Relaxed structures: P63/mmc Ti(10-11) on Pnma PtGe(001)

4 cells of Ti(10-11) on 3 of PtGe(001), with [1-10-1] along [1-10]; the film is strained by +4.1% and −0.6% in the plane and −2.1% along its normal. The learned potential PET-MAD placed the film on the substrate, for up to three pairs of terminations. DFT then relaxed up to 6 Å on each side of the interface, with the rest of the substrate held and the rest of the film rigid, and the same atoms of each slab alone.

The interface (Ge24Pt24Ti48), relaxed in r2SCAN+rVV10:
96
Lattice="3.7128 5.7568 0 -7.4256 5.7568 0 0 0 38.4" pbc="T T F"
Ge -2.784 4.033 7.486
Ge 0.929 4.033 7.486
Ge -2.784 9.79 7.486
Pt -4.644 5.697 8.225
Pt -0.931 5.697 8.225
Pt 2.782 5.697 8.225
Pt -0.934 2.88 8.738
Pt -4.647 8.637 8.738
Pt -0.934 8.637 8.738
Ge -6.498 6.912 9.334
Ge -2.785 6.912 9.334
Ge 0.927 6.912 9.334
Ge -4.641 4.653 10.497
Ge -0.929 4.653 10.497
Ge 2.784 4.653 10.497
Pt -2.788 2.902 11.137
Pt 0.925 2.902 11.137
Pt -2.788 8.659 11.137
Pt -6.498 5.784 11.793
Pt -2.785 5.784 11.793
Pt 0.927 5.784 11.793
Ge -0.928 1.809 12.442
Ge -4.641 7.566 12.442
Ge -0.928 7.565 12.442
Ge -2.784 3.994 13.533
Ge 0.964 3.973 13.536
Ge -2.883 9.757 13.584
Pt -0.923 5.752 14.093
Pt 2.768 5.788 14.168
Pt -4.681 5.858 14.15
Pt -0.869 2.845 14.803
Pt -0.976 8.666 14.779
Pt -4.734 8.725 15.063
Ge -2.779 6.912 15.421
Ge 0.903 6.779 15.524
Ge -6.577 6.73 15.663
Ge -4.708 4.707 16.51
Ge -0.705 4.539 16.576
Pt -2.691 3.01 16.978
Ge 2.337 4.479 17.068
Pt -2.904 8.489 17.361
Pt 0.781 2.545 17.629
Pt -2.593 5.71 17.589
Pt -6.744 5.437 17.966
Pt 0.555 6.093 18.05
Ge -0.777 8.24 18.46
Ge -1.361 2.094 19.02
Ge -4.586 5.931 19.12
Ti -4.526 8.583 19.406
Ti -2.912 4.085 19.946
Ti 0.005 4.257 19.864
Ti -2.395 6.856 19.896
Ti 2.426 5.428 20.038
Ti -6.554 7.057 20.226
Ti -2.08 9.756 20.208
Ti 0.075 7.062 20.627
Ti -1.195 2.387 21.731
Ti -4.487 5.916 21.975
Ti 1.595 3.21 22.142
Ti -1.734 5.204 22.068
Ti -3.02 8.18 22.121
Ti -3.605 11.019 22.157
Ti -3.881 3.211 22.438
Ti 1.013 5.768 22.515
Ti 0.72 1.261 24.061
Ti -0.263 4.063 24.214
Ti -1.134 6.977 24.153
Ti -2.057 9.955 24.192
Ti -2.074 1.952 24.583
Ti -3.002 4.831 24.583
Ti 2.567 4.831 24.583
Ti -3.93 7.709 24.583
Ti 1.415 2.971 26.338
Ti -5.082 5.85 26.338
Ti 0.487 5.85 26.338
Ti -0.441 8.728 26.338
Ti -0.43 0.829 26.763
Ti -1.358 3.707 26.763
Ti -2.286 6.586 26.763
Ti -3.214 9.464 26.763
Ti -3.438 4.729 28.497
Ti 2.131 4.729 28.497
Ti -4.366 7.608 28.497
Ti 1.203 7.608 28.497
Ti 0.328 2.586 28.975
Ti -6.169 5.465 28.975
Ti -0.6 5.465 28.975
Ti -1.528 8.343 28.975
Ti -1.877 3.601 30.533
Ti -2.805 6.48 30.533
Ti 2.764 6.48 30.533
Ti -3.733 9.358 30.533
Ti -4.634 4.357 30.976
Ti 0.935 4.357 30.976
Ti -5.563 7.235 30.976
Ti 0.007 7.235 30.976

The strained slab of P63/mmc Ti(10-11) alone (Ti48), relaxed in r2SCAN+rVV10:
48
Lattice="3.7128 5.7568 0 -7.4256 5.7568 0 0 0 25.6" pbc="T T F"
Ti -2.554 3.455 7.215
Ti -3.481 6.332 7.214
Ti 2.088 6.332 7.214
Ti -4.411 9.211 7.215
Ti -5.228 4.149 7.672
Ti 0.342 4.148 7.672
Ti -6.154 7.026 7.673
Ti -0.584 7.026 7.673
Ti -0.985 2.35 9.28
Ti -1.91 5.228 9.281
Ti -2.84 8.107 9.28
Ti -3.766 10.985 9.281
Ti -3.687 3.036 9.745
Ti 1.882 3.035 9.745
Ti -4.613 5.913 9.744
Ti 0.956 5.912 9.744
Ti 0.734 1.189 11.489
Ti -0.194 4.068 11.49
Ti -1.122 6.946 11.489
Ti -2.05 9.825 11.49
Ti -2.029 1.929 11.921
Ti -2.958 4.807 11.921
Ti 2.612 4.807 11.921
Ti -3.886 7.686 11.921
Ti 1.459 2.948 13.676
Ti -5.038 5.826 13.676
Ti 0.531 5.826 13.676
Ti -0.397 8.705 13.676
Ti -0.385 0.805 14.101
Ti -1.314 3.684 14.101
Ti -2.242 6.562 14.101
Ti -3.17 9.441 14.101
Ti -3.394 4.706 15.835
Ti 2.175 4.706 15.835
Ti -4.322 7.584 15.835
Ti 1.247 7.584 15.835
Ti 0.372 2.563 16.313
Ti -6.125 5.441 16.313
Ti -0.556 5.441 16.313
Ti -1.484 8.319 16.313
Ti -1.833 3.578 17.871
Ti -2.761 6.456 17.871
Ti 2.809 6.456 17.871
Ti -3.689 9.334 17.871
Ti -4.59 4.333 18.314
Ti 0.979 4.333 18.314
Ti -5.519 7.212 18.314
Ti 0.051 7.212 18.314
